Relaxed structures from a DFT study of BuPO3H2 adsorbed on Ru(0001), with a quarter layer of O in hcp hollows (2×2)

They can include metastable forms and reference structures, such as a clean host or a free molecule. Learned potentials proposed many of the starting structures, and made any amorphous part.

A slab (C4H11O10PRu112), relaxed in r2SCAN+rVV10 with the first 56 atoms held:
138
Lattice="14.2712 0 0 -7.1356 12.3592 0 0 0 31" pbc="T T F"
Ru 4.077 0.589 5
Ru 11.213 0.589 5
Ru -0.51 1.471 5
Ru 6.626 1.471 5
Ru 2.039 2.354 5
Ru 9.174 2.354 5
Ru 4.587 3.237 5
Ru 11.723 3.237 5
Ru 0 4.12 5
Ru 7.136 4.12 5
Ru 2.548 5.003 5
Ru 9.684 5.003 5
Ru -2.039 5.885 5
Ru 5.097 5.885 5
Ru 0.51 6.768 5
Ru 7.645 6.768 5
Ru -4.077 7.651 5
Ru 3.058 7.651 5
Ru -1.529 8.534 5
Ru 5.607 8.534 5
Ru 1.019 9.416 5
Ru 8.155 9.416 5
Ru -3.568 10.299 5
Ru 3.568 10.299 5
Ru -1.019 11.182 5
Ru 6.116 11.182 5
Ru -5.606 12.065 5
Ru 1.529 12.065 5
Ru 5.606 0.294 7.126
Ru 12.742 0.294 7.126
Ru 1.019 1.177 7.126
Ru 8.155 1.177 7.126
Ru 3.568 2.06 7.126
Ru 10.703 2.06 7.126
Ru -1.019 2.943 7.126
Ru 6.116 2.943 7.126
Ru 1.529 3.825 7.126
Ru 8.665 3.825 7.126
Ru 4.077 4.708 7.126
Ru 11.213 4.708 7.126
Ru -0.51 5.591 7.126
Ru 6.626 5.591 7.126
Ru 2.039 6.474 7.126
Ru 9.174 6.474 7.126
Ru -2.549 7.357 7.126
Ru 4.587 7.357 7.126
Ru 0 8.239 7.126
Ru 7.136 8.239 7.126
Ru -4.587 9.122 7.126
Ru 2.548 9.122 7.126
Ru -2.039 10.005 7.126
Ru 5.097 10.005 7.126
Ru 0.51 10.888 7.126
Ru 7.645 10.888 7.126
Ru -4.077 11.771 7.126
Ru 3.058 11.771 7.126
Ru 4.076 0.588 9.221
Ru 9.176 2.353 9.218
Ru 0.001 4.115 9.218
Ru 5.095 5.882 9.22
Ru -4.079 7.647 9.218
Ru 1.021 9.412 9.22
Ru 6.113 11.18 9.218
Ru 11.231 0.61 9.277
Ru 6.636 1.445 9.273
Ru -0.54 1.476 9.278
Ru 2.059 2.374 9.278
Ru 4.556 3.24 9.279
Ru 11.732 3.207 9.28
Ru 7.153 4.139 9.276
Ru 2.558 4.971 9.278
Ru 9.654 5.006 9.279
Ru -2.021 5.901 9.279
Ru 7.653 6.737 9.277
Ru 0.482 6.771 9.275
Ru 3.076 7.672 9.276
Ru -1.519 8.508 9.271
Ru 5.576 8.538 9.28
Ru 8.168 9.436 9.279
Ru -3.593 10.304 9.271
Ru 3.575 10.267 9.276
Ru -1.004 11.198 9.27
Ru -5.6 12.037 9.276
Ru 1.503 12.072 9.273
Ru 1.02 1.177 11.274
Ru 6.112 2.938 11.273
Ru 11.211 4.705 11.28
Ru 2.038 6.473 11.272
Ru 7.13 8.235 11.274
Ru -2.043 10.003 11.292
Ru 3.055 11.765 11.272
Ru 5.705 0.286 11.355
Ru 12.713 0.378 11.372
Ru 8.096 1.106 11.37
Ru 10.797 2.039 11.374
Ru 3.541 2.14 11.383
Ru -1.078 2.873 11.373
Ru 1.624 3.804 11.377
Ru 8.633 3.906 11.371
Ru 4.019 4.636 11.374
Ru 6.716 5.571 11.372
Ru -0.536 5.676 11.368
Ru 9.109 6.399 11.367
Ru -2.453 7.324 11.358
Ru 4.553 7.441 11.373
Ru -0.048 8.163 11.358
Ru 2.64 9.105 11.381
Ru -4.634 9.206 11.357
Ru 5.035 9.936 11.373
Ru 7.739 10.87 11.372
Ru 0.491 10.978 11.352
Ru -4.146 11.712 11.36
O 4.097 0.565 12.548
O 9.173 2.347 12.499
O 0.001 4.12 12.501
O 5.094 5.884 12.499
O -4.076 7.649 12.478
O 1.002 9.427 12.547
O 6.118 11.176 12.498
O -2.259 9.878 13.358
H 0.346 9.829 14.015
H -2.354 12.344 14.097
H -3.169 5.779 14.232
H -1.38 7.539 14.329
H -1.589 5.092 14.636
P -1.68 10.361 14.661
O -0.161 10.048 14.842
O -1.862 11.912 14.834
H -3.712 8.162 14.903
C -2.378 5.758 14.991
C -1.848 7.163 15.248
C -2.954 8.116 15.69
H -2.807 5.322 15.897
H -1.054 7.133 16.003
C -2.502 9.547 16.025
H -3.364 10.163 16.293
H -3.446 7.709 16.579
H -1.811 9.565 16.873

A slab (C4H11O10PRu112), relaxed in r2SCAN+rVV10 with the first 56 atoms held:
138
Lattice="14.2712 0 0 -7.1356 12.3592 0 0 0 31" pbc="T T F"
Ru 4.077 0.589 5
Ru 11.213 0.589 5
Ru -0.51 1.471 5
Ru 6.626 1.471 5
Ru 2.039 2.354 5
Ru 9.174 2.354 5
Ru 4.587 3.237 5
Ru 11.723 3.237 5
Ru 0 4.12 5
Ru 7.136 4.12 5
Ru 2.548 5.003 5
Ru 9.684 5.003 5
Ru -2.039 5.885 5
Ru 5.097 5.885 5
Ru 0.51 6.768 5
Ru 7.645 6.768 5
Ru -4.077 7.651 5
Ru 3.058 7.651 5
Ru -1.529 8.534 5
Ru 5.607 8.534 5
Ru 1.019 9.416 5
Ru 8.155 9.416 5
Ru -3.568 10.299 5
Ru 3.568 10.299 5
Ru -1.019 11.182 5
Ru 6.116 11.182 5
Ru -5.606 12.065 5
Ru 1.529 12.065 5
Ru 5.606 0.294 7.126
Ru 12.742 0.294 7.126
Ru 1.019 1.177 7.126
Ru 8.155 1.177 7.126
Ru 3.568 2.06 7.126
Ru 10.703 2.06 7.126
Ru -1.019 2.943 7.126
Ru 6.116 2.943 7.126
Ru 1.529 3.825 7.126
Ru 8.665 3.825 7.126
Ru 4.077 4.708 7.126
Ru 11.213 4.708 7.126
Ru -0.51 5.591 7.126
Ru 6.626 5.591 7.126
Ru 2.039 6.474 7.126
Ru 9.174 6.474 7.126
Ru -2.549 7.357 7.126
Ru 4.587 7.357 7.126
Ru 0 8.239 7.126
Ru 7.136 8.239 7.126
Ru -4.587 9.122 7.126
Ru 2.548 9.122 7.126
Ru -2.039 10.005 7.126
Ru 5.097 10.005 7.126
Ru 0.51 10.888 7.126
Ru 7.645 10.888 7.126
Ru -4.077 11.771 7.126
Ru 3.058 11.771 7.126
Ru 4.08 0.586 9.221
Ru 9.171 2.351 9.218
Ru -0.001 4.118 9.219
Ru 5.098 5.884 9.218
Ru -4.077 7.645 9.218
Ru 1.019 9.414 9.22
Ru 6.114 11.178 9.22
Ru 11.228 0.608 9.274
Ru 6.633 1.439 9.278
Ru -0.535 1.472 9.272
Ru 2.055 2.369 9.271
Ru 4.561 3.243 9.277
Ru 11.728 3.209 9.279
Ru 7.154 4.14 9.277
Ru 2.559 4.975 9.279
Ru 9.655 5.007 9.281
Ru -2.022 5.906 9.278
Ru 7.655 6.737 9.277
Ru 0.48 6.774 9.277
Ru 3.077 7.672 9.279
Ru -1.52 8.504 9.276
Ru 5.576 8.54 9.277
Ru 8.173 9.432 9.272
Ru -3.595 10.3 9.274
Ru 3.578 10.269 9.276
Ru -1.002 11.204 9.277
Ru -5.6 12.038 9.269
Ru 1.499 12.069 9.28
Ru 1.019 1.176 11.293
Ru 6.115 2.937 11.274
Ru 11.21 4.706 11.279
Ru 2.037 6.475 11.274
Ru 7.132 8.239 11.272
Ru -2.041 10.005 11.272
Ru 3.058 11.766 11.273
Ru 5.695 0.273 11.384
Ru 12.699 0.372 11.358
Ru 8.093 1.107 11.375
Ru 10.796 2.036 11.37
Ru 3.552 2.147 11.361
Ru -1.09 2.878 11.357
Ru 1.63 3.82 11.36
Ru 8.634 3.909 11.373
Ru 4.02 4.637 11.37
Ru 6.719 5.571 11.373
Ru -0.542 5.683 11.368
Ru 9.114 6.405 11.373
Ru -2.457 7.34 11.373
Ru 4.559 7.442 11.373
Ru -0.057 8.172 11.37
Ru 2.645 9.106 11.375
Ru -4.618 9.206 11.37
Ru 5.04 9.936 11.379
Ru 7.739 10.854 11.353
Ru 0.477 10.972 11.374
Ru -4.13 11.691 11.353
O 4.05 0.579 12.547
O 9.177 2.35 12.501
O 0 4.117 12.48
O 5.095 5.883 12.499
O -4.079 7.652 12.499
O 1.023 9.416 12.499
O 6.138 11.187 12.546
O 1.017 1.417 13.361
H 6.822 11.54 14.013
H 3.212 0.28 14.094
H -2.132 4.192 14.244
H 12.814 1.775 14.338
H 10.774 3.142 14.649
P 1.155 0.673 14.662
O 2.598 0.075 14.838
O 7.277 11.858 14.838
H 0.216 3.514 14.911
C 11.739 3.509 15.003
C 12.712 2.365 15.258
C -0.189 2.872 15.697
H 11.567 4.095 15.91
H 12.303 1.684 16.013
C 0.845 1.785 16.029
H 1.802 2.24 16.294
H -0.306 3.498 16.588
H 0.53 1.17 16.877

A slab (C4H11O10PRu112), relaxed in r2SCAN+rVV10 with the first 56 atoms held:
138
Lattice="14.2712 0 0 -7.1356 12.3592 0 0 0 31" pbc="T T F"
Ru 4.077 0.589 5
Ru 11.213 0.589 5
Ru -0.51 1.471 5
Ru 6.626 1.471 5
Ru 2.039 2.354 5
Ru 9.174 2.354 5
Ru 4.587 3.237 5
Ru 11.723 3.237 5
Ru 0 4.12 5
Ru 7.136 4.12 5
Ru 2.548 5.003 5
Ru 9.684 5.003 5
Ru -2.039 5.885 5
Ru 5.097 5.885 5
Ru 0.51 6.768 5
Ru 7.645 6.768 5
Ru -4.077 7.651 5
Ru 3.058 7.651 5
Ru -1.529 8.534 5
Ru 5.607 8.534 5
Ru 1.019 9.416 5
Ru 8.155 9.416 5
Ru -3.568 10.299 5
Ru 3.568 10.299 5
Ru -1.019 11.182 5
Ru 6.116 11.182 5
Ru -5.606 12.065 5
Ru 1.529 12.065 5
Ru 5.606 0.294 7.126
Ru 12.742 0.294 7.126
Ru 1.019 1.177 7.126
Ru 8.155 1.177 7.126
Ru 3.568 2.06 7.126
Ru 10.703 2.06 7.126
Ru -1.019 2.943 7.126
Ru 6.116 2.943 7.126
Ru 1.529 3.825 7.126
Ru 8.665 3.825 7.126
Ru 4.077 4.708 7.126
Ru 11.213 4.708 7.126
Ru -0.51 5.591 7.126
Ru 6.626 5.591 7.126
Ru 2.039 6.474 7.126
Ru 9.174 6.474 7.126
Ru -2.549 7.357 7.126
Ru 4.587 7.357 7.126
Ru 0 8.239 7.126
Ru 7.136 8.239 7.126
Ru -4.587 9.122 7.126
Ru 2.548 9.122 7.126
Ru -2.039 10.005 7.126
Ru 5.097 10.005 7.126
Ru 0.51 10.888 7.126
Ru 7.645 10.888 7.126
Ru -4.077 11.771 7.126
Ru 3.058 11.771 7.126
Ru 4.078 0.588 9.221
Ru 9.175 2.353 9.218
Ru 0 4.115 9.218
Ru 5.097 5.881 9.219
Ru -4.078 7.646 9.22
Ru 1.021 9.414 9.22
Ru 6.113 11.18 9.217
Ru 11.231 0.61 9.278
Ru 6.636 1.443 9.274
Ru -0.539 1.476 9.277
Ru 2.058 2.374 9.276
Ru 4.556 3.241 9.277
Ru 11.732 3.207 9.277
Ru 7.154 4.14 9.278
Ru 2.558 4.971 9.279
Ru 9.653 5.009 9.278
Ru -2.021 5.903 9.276
Ru 7.655 6.737 9.277
Ru 0.482 6.77 9.28
Ru 3.077 7.671 9.276
Ru -1.524 8.508 9.274
Ru 5.578 8.537 9.276
Ru 8.168 9.436 9.272
Ru -3.592 10.302 9.27
Ru 3.577 10.268 9.277
Ru -1.006 11.199 9.274
Ru -5.602 12.037 9.272
Ru 1.504 12.072 9.28
Ru 1.02 1.175 11.272
Ru 6.112 2.94 11.272
Ru 11.208 4.707 11.273
Ru 2.04 6.469 11.274
Ru 7.137 8.235 11.272
Ru -2.042 10.003 11.299
Ru -4.149 11.708 11.349
Ru 3.06 11.769 11.276
Ru 5.702 0.29 11.361
Ru 12.713 0.379 11.372
Ru 8.094 1.11 11.37
Ru 10.798 2.041 11.374
Ru 3.537 2.142 11.379
Ru -1.078 2.874 11.371
Ru 1.623 3.803 11.375
Ru 8.636 3.912 11.373
Ru 4.02 4.635 11.373
Ru 6.721 5.573 11.375
Ru -0.542 5.674 11.37
Ru 9.115 6.408 11.381
Ru -2.46 7.324 11.362
Ru 4.559 7.438 11.37
Ru -0.052 8.156 11.36
Ru 2.65 9.1 11.37
Ru -4.631 9.204 11.352
Ru 5.041 9.936 11.37
Ru 7.739 10.868 11.371
Ru 0.493 10.979 11.362
O 4.077 0.566 12.545
O 9.175 2.355 12.499
O 0.003 4.12 12.498
O 5.098 5.879 12.5
O -4.072 7.672 12.548
O 1.021 9.407 12.478
O 6.122 11.18 12.498
O -1.857 9.961 13.378
H -3.309 12.072 13.977
H -3.851 8.392 14.094
H -0.109 11.575 14.098
H 9.19 0.383 14.484
P -2.643 10.106 14.654
O -3.498 11.419 14.7
O -3.616 8.908 14.907
H 0.96 10.572 15.045
C 0.378 11.5 15.079
H 7.877 1.275 15.241
C 8.434 0.335 15.272
H -0.967 9.233 16.045
C -1.57 10.146 16.077
H 8.954 0.284 16.232
C -0.684 11.395 16.17
H -1.315 12.289 16.163
H -2.228 10.068 16.948
H -0.189 11.378 17.146

A slab (C4H11O10PRu112), relaxed in r2SCAN+rVV10 with the first 56 atoms held:
138
Lattice="14.2712 0 0 -7.1356 12.3592 0 0 0 31" pbc="T T F"
Ru 4.077 0.589 5
Ru 11.213 0.589 5
Ru -0.51 1.471 5
Ru 6.626 1.471 5
Ru 2.039 2.354 5
Ru 9.174 2.354 5
Ru 4.587 3.237 5
Ru 11.723 3.237 5
Ru 0 4.12 5
Ru 7.136 4.12 5
Ru 2.548 5.003 5
Ru 9.684 5.003 5
Ru -2.039 5.885 5
Ru 5.097 5.885 5
Ru 0.51 6.768 5
Ru 7.645 6.768 5
Ru -4.077 7.651 5
Ru 3.058 7.651 5
Ru -1.529 8.534 5
Ru 5.607 8.534 5
Ru 1.019 9.416 5
Ru 8.155 9.416 5
Ru -3.568 10.299 5
Ru 3.568 10.299 5
Ru -1.019 11.182 5
Ru 6.116 11.182 5
Ru -5.606 12.065 5
Ru 1.529 12.065 5
Ru 5.606 0.294 7.126
Ru 12.742 0.294 7.126
Ru 1.019 1.177 7.126
Ru 8.155 1.177 7.126
Ru 3.568 2.06 7.126
Ru 10.703 2.06 7.126
Ru -1.019 2.943 7.126
Ru 6.116 2.943 7.126
Ru 1.529 3.825 7.126
Ru 8.665 3.825 7.126
Ru 4.077 4.708 7.126
Ru 11.213 4.708 7.126
Ru -0.51 5.591 7.126
Ru 6.626 5.591 7.126
Ru 2.039 6.474 7.126
Ru 9.174 6.474 7.126
Ru -2.549 7.357 7.126
Ru 4.587 7.357 7.126
Ru 0 8.239 7.126
Ru 7.136 8.239 7.126
Ru -4.587 9.122 7.126
Ru 2.548 9.122 7.126
Ru -2.039 10.005 7.126
Ru 5.097 10.005 7.126
Ru 0.51 10.888 7.126
Ru 7.645 10.888 7.126
Ru -4.077 11.771 7.126
Ru 3.058 11.771 7.126
Ru 4.077 0.588 9.218
Ru 9.175 2.353 9.218
Ru 0.001 4.114 9.218
Ru 5.097 5.883 9.219
Ru -4.079 7.645 9.22
Ru 1.021 9.413 9.219
Ru 6.113 11.18 9.216
Ru 11.231 0.609 9.279
Ru 6.637 1.443 9.277
Ru -0.541 1.477 9.281
Ru 2.057 2.375 9.28
Ru 4.557 3.242 9.278
Ru 11.733 3.207 9.278
Ru 7.155 4.14 9.278
Ru 2.558 4.972 9.277
Ru 9.653 5.009 9.276
Ru -2.02 5.903 9.274
Ru 7.655 6.736 9.275
Ru 0.482 6.771 9.279
Ru 3.076 7.672 9.277
Ru -1.522 8.507 9.275
Ru 5.576 8.538 9.277
Ru 8.169 9.436 9.27
Ru -3.592 10.301 9.272
Ru 3.575 10.268 9.278
Ru -1.004 11.196 9.275
Ru -5.601 12.036 9.278
Ru 1.502 12.071 9.279
Ru 1.016 1.175 11.293
Ru 6.116 2.943 11.273
Ru 11.208 4.709 11.272
Ru 2.039 6.472 11.274
Ru 7.136 8.233 11.269
Ru -2.045 9.999 11.298
Ru 3.058 11.766 11.274
Ru 5.709 0.289 11.358
Ru 12.705 0.377 11.368
Ru 8.098 1.108 11.37
Ru 10.796 2.041 11.374
Ru 3.544 2.151 11.367
Ru -1.083 2.879 11.37
Ru 1.623 3.813 11.371
Ru 8.637 3.91 11.374
Ru 4.021 4.64 11.372
Ru 6.722 5.574 11.376
Ru -0.54 5.673 11.373
Ru 9.115 6.405 11.38
Ru -2.456 7.322 11.36
Ru 4.557 7.439 11.373
Ru -0.051 8.16 11.363
Ru 2.642 9.102 11.378
Ru -4.633 9.199 11.351
Ru 5.038 9.935 11.373
Ru 7.734 10.856 11.361
Ru 0.494 10.974 11.361
Ru -4.139 11.704 11.352
O 4.087 0.583 12.487
O 9.174 2.353 12.502
O 0.002 4.115 12.505
O 5.101 5.882 12.503
O 1.007 9.41 12.508
O 6.124 11.182 12.501
O -4.063 7.662 12.553
H 1.091 0.774 13.348
O -1.978 10.114 13.39
H -4.563 11.342 13.931
H -3.723 8.201 14.014
C 0.97 1.074 14.418
H 0.753 2.142 14.451
H 0.096 0.516 14.762
H 3.074 1.302 14.768
P -2.443 9.815 14.78
O -3.473 8.651 14.878
C -4.543 11.585 15.003
C 2.245 0.703 15.156
H -0.445 9.132 15.164
H -2.456 12.048 15.416
H -5.31 10.954 15.46
C -3.167 11.232 15.583
O -1.198 9.443 15.685
H 2.14 0.957 16.217
H -3.207 11.047 16.659

The free adsorbate (C4H11O3P), relaxed in r2SCAN+rVV10:
19
C4H11O3P
C -0.246 -2.793 -0.04
C 0.261 -1.371 0.147
C -0.868 -0.405 0.482
C -0.416 1.023 0.805
P 0.352 1.874 -0.575
O -0.268 1.695 -1.894
O 0.419 3.412 -0.118
O 1.874 1.402 -0.455
H -0.729 -3.161 0.869
H -0.981 -2.842 -0.847
H 0.565 -3.479 -0.287
H 0.767 -1.039 -0.764
H 1.014 -1.342 0.942
H -1.574 -0.37 -0.353
H -1.422 -0.786 1.346
H -1.275 1.636 1.088
H 0.283 1.044 1.646
H -0.11 3.953 -0.714
H 2.354 1.549 -1.278

A slab (C4H11O10PRu112), relaxed in rev-vdW-DF2 with the first 56 atoms held:
138
Lattice="14.3468 0 0 -7.1734 12.4247 0 0 0 31.1643" pbc="T T F"
Ru 4.099 0.592 5.027
Ru 11.272 0.592 5.027
Ru -0.513 1.479 5.027
Ru 6.661 1.479 5.027
Ru 2.05 2.366 5.027
Ru 9.223 2.366 5.027
Ru 4.611 3.254 5.027
Ru 11.785 3.254 5.027
Ru 0 4.142 5.027
Ru 7.174 4.142 5.027
Ru 2.562 5.029 5.027
Ru 9.735 5.029 5.027
Ru -2.05 5.916 5.027
Ru 5.124 5.916 5.027
Ru 0.513 6.804 5.027
Ru 7.686 6.804 5.027
Ru -4.099 7.692 5.027
Ru 3.074 7.692 5.027
Ru -1.537 8.579 5.027
Ru 5.637 8.579 5.027
Ru 1.024 9.466 5.027
Ru 8.198 9.466 5.027
Ru -3.587 10.354 5.027
Ru 3.587 10.354 5.027
Ru -1.024 11.241 5.027
Ru 6.148 11.241 5.027
Ru -5.636 12.129 5.027
Ru 1.537 12.129 5.027
Ru 5.636 0.296 7.164
Ru 12.809 0.296 7.164
Ru 1.024 1.183 7.164
Ru 8.198 1.183 7.164
Ru 3.587 2.071 7.164
Ru 10.76 2.071 7.164
Ru -1.024 2.959 7.164
Ru 6.148 2.959 7.164
Ru 1.537 3.845 7.164
Ru 8.711 3.845 7.164
Ru 4.099 4.733 7.164
Ru 11.272 4.733 7.164
Ru -0.513 5.621 7.164
Ru 6.661 5.621 7.164
Ru 2.05 6.508 7.164
Ru 9.223 6.508 7.164
Ru -2.562 7.396 7.164
Ru 4.611 7.396 7.164
Ru 0 8.283 7.164
Ru 7.174 8.283 7.164
Ru -4.611 9.17 7.164
Ru 2.561 9.17 7.164
Ru -2.05 10.058 7.164
Ru 5.124 10.058 7.164
Ru 0.513 10.946 7.164
Ru 7.686 10.946 7.164
Ru -4.099 11.833 7.164
Ru 3.074 11.833 7.164
Ru 4.097 0.591 9.271
Ru 11.29 0.611 9.324
Ru -0.541 1.484 9.325
Ru 6.671 1.455 9.319
Ru 2.068 2.385 9.325
Ru 9.225 2.366 9.269
Ru 11.793 3.226 9.325
Ru 4.582 3.258 9.325
Ru 0.001 4.137 9.269
Ru 7.189 4.16 9.323
Ru 2.571 5 9.325
Ru 9.707 5.033 9.325
Ru -2.033 5.932 9.325
Ru 5.122 5.914 9.271
Ru 0.486 6.807 9.322
Ru 7.693 6.775 9.323
Ru -4.101 7.688 9.269
Ru 3.091 7.711 9.323
Ru -1.529 8.556 9.32
Ru 5.607 8.583 9.326
Ru 1.027 9.463 9.27
Ru 8.211 9.485 9.326
Ru 3.594 10.324 9.323
Ru -3.609 10.358 9.321
Ru 6.146 11.239 9.269
Ru -1.011 11.256 9.318
Ru -5.63 12.103 9.323
Ru 1.513 12.136 9.319
Ru 1.025 1.183 11.336
Ru 6.144 2.955 11.334
Ru 11.27 4.729 11.339
Ru 2.048 6.508 11.335
Ru 7.168 8.279 11.336
Ru 3.071 11.829 11.333
Ru 5.732 0.29 11.411
Ru 12.781 0.378 11.431
Ru 8.141 1.116 11.427
Ru 3.561 2.149 11.442
Ru 10.852 2.051 11.433
Ru -1.082 2.891 11.431
Ru 1.63 3.825 11.436
Ru 8.68 3.926 11.43
Ru 4.042 4.663 11.433
Ru 6.75 5.602 11.431
Ru -0.539 5.704 11.427
Ru 9.16 6.436 11.427
Ru -2.47 7.361 11.418
Ru 4.577 7.479 11.433
Ru -0.046 8.208 11.417
Ru 2.65 9.154 11.44
Ru -4.659 9.251 11.418
Ru 5.063 9.991 11.432
Ru -2.051 10.057 11.362
Ru 7.777 10.928 11.431
Ru 0.495 11.035 11.408
Ru -4.166 11.778 11.419
O -4.097 7.689 12.548
O 4.12 0.57 12.615
O 9.222 2.361 12.565
O 0.001 4.143 12.567
O 5.121 5.916 12.565
O 1.007 9.481 12.614
O 6.15 11.237 12.564
O -2.244 9.921 13.436
H 0.371 9.917 14.096
H 4.791 0.001 14.156
H -2.962 5.742 14.437
H -1.24 7.582 14.517
P -1.675 10.437 14.746
H -1.366 5.129 14.929
O -0.135 10.16 14.93
O -1.899 11.995 14.917
H -3.621 8.147 15.009
C -2.195 5.786 15.23
C -1.722 7.223 15.445
C -2.876 8.154 15.821
H -2.644 5.37 16.145
C -2.484 9.612 16.125
H -0.944 7.252 16.227
H -3.378 10.206 16.369
H -3.383 7.757 16.717
H -1.799 9.68 16.986

A slab (C4H11O10PRu112), relaxed in vdW-DF2 with the first 56 atoms held:
138
Lattice="14.7878 0 0 -7.3939 12.8066 0 0 0 32.1222" pbc="T T F"
Ru 4.225 0.61 5.181
Ru 11.619 0.61 5.181
Ru -0.529 1.524 5.181
Ru 6.866 1.524 5.181
Ru 2.113 2.439 5.181
Ru 9.506 2.439 5.181
Ru 4.753 3.354 5.181
Ru 12.147 3.354 5.181
Ru 0 4.269 5.181
Ru 7.394 4.269 5.181
Ru 2.64 5.184 5.181
Ru 10.035 5.184 5.181
Ru -2.113 6.098 5.181
Ru 5.282 6.098 5.181
Ru 0.528 7.013 5.181
Ru 7.922 7.013 5.181
Ru -4.225 7.928 5.181
Ru 3.169 7.928 5.181
Ru -1.584 8.843 5.181
Ru 5.81 8.843 5.181
Ru 1.056 9.757 5.181
Ru 8.45 9.757 5.181
Ru -3.697 10.672 5.181
Ru 3.697 10.672 5.181
Ru -1.056 11.587 5.181
Ru 6.337 11.587 5.181
Ru -5.809 12.502 5.181
Ru 1.584 12.502 5.181
Ru 5.809 0.305 7.384
Ru 13.203 0.305 7.384
Ru 1.056 1.22 7.384
Ru 8.45 1.22 7.384
Ru 3.697 2.135 7.384
Ru 11.09 2.135 7.384
Ru -1.056 3.05 7.384
Ru 6.337 3.05 7.384
Ru 1.584 3.963 7.384
Ru 8.979 3.963 7.384
Ru 4.225 4.878 7.384
Ru 11.619 4.878 7.384
Ru -0.528 5.793 7.384
Ru 6.866 5.793 7.384
Ru 2.113 6.708 7.384
Ru 9.506 6.708 7.384
Ru -2.641 7.623 7.384
Ru 4.753 7.623 7.384
Ru 0 8.537 7.384
Ru 7.394 8.537 7.384
Ru -4.753 9.452 7.384
Ru 2.64 9.452 7.384
Ru -2.113 10.367 7.384
Ru 5.282 10.367 7.384
Ru 0.528 11.282 7.384
Ru 7.922 11.282 7.384
Ru -4.225 12.197 7.384
Ru 3.169 12.197 7.384
Ru 4.221 0.61 9.549
Ru 9.508 2.44 9.545
Ru 0.001 4.264 9.546
Ru 5.279 6.096 9.548
Ru -4.228 7.925 9.546
Ru 1.057 9.754 9.547
Ru 6.333 11.585 9.546
Ru 11.64 0.635 9.614
Ru -0.562 1.531 9.615
Ru 6.877 1.496 9.607
Ru 2.135 2.463 9.617
Ru 12.157 3.32 9.615
Ru 4.717 3.358 9.616
Ru 7.413 4.293 9.613
Ru 2.65 5.149 9.616
Ru 9.999 5.189 9.614
Ru -2.093 6.118 9.614
Ru 0.496 7.018 9.612
Ru 7.93 6.979 9.613
Ru 3.188 7.954 9.615
Ru -1.575 8.816 9.61
Ru 5.773 8.848 9.617
Ru 8.467 9.781 9.616
Ru 3.705 10.636 9.614
Ru -3.725 10.678 9.612
Ru -1.041 11.605 9.608
Ru -5.802 12.47 9.614
Ru 1.555 12.51 9.607
Ru 1.057 1.22 11.677
Ru 6.333 3.046 11.674
Ru 11.616 4.875 11.677
Ru 2.111 6.709 11.676
Ru 7.388 8.534 11.677
Ru -2.114 10.366 11.701
Ru 3.166 12.193 11.673
Ru 5.922 0.299 11.764
Ru 13.169 0.403 11.786
Ru 8.383 1.142 11.781
Ru 11.198 2.112 11.789
Ru 3.666 2.228 11.802
Ru -1.125 2.97 11.787
Ru 1.692 3.939 11.794
Ru 8.941 4.06 11.786
Ru 4.157 4.796 11.789
Ru 6.969 5.772 11.787
Ru -0.56 5.891 11.781
Ru 9.432 6.624 11.782
Ru -2.535 7.583 11.771
Ru 4.712 7.723 11.789
Ru -0.056 8.449 11.772
Ru 2.742 9.434 11.8
Ru -4.808 9.547 11.773
Ru 5.208 10.289 11.788
Ru 8.027 11.263 11.786
Ru 0.507 11.39 11.759
Ru -4.305 12.13 11.775
O 9.505 2.436 12.908
O 0 4.271 12.912
O 5.277 6.099 12.908
O -4.223 7.925 12.892
O 6.337 11.583 12.908
O 4.252 0.583 12.961
O 1.03 9.778 12.958
O -2.283 10.231 13.859
H 0.338 10.253 14.558
H -2.449 12.751 14.636
H -2.869 5.943 14.952
H -1.181 7.826 15.059
P -1.736 10.736 15.183
O -0.169 10.494 15.378
O -1.987 12.307 15.389
H -1.279 5.379 15.481
H -3.598 8.359 15.462
C -2.127 6.012 15.755
C -1.687 7.474 15.965
C -2.882 8.396 16.289
C -2.528 9.882 16.58
H -2.58 5.601 16.661
H -0.948 7.528 16.773
H -3.436 10.443 16.813
H -3.4 8.012 17.174
H -1.855 9.973 17.438
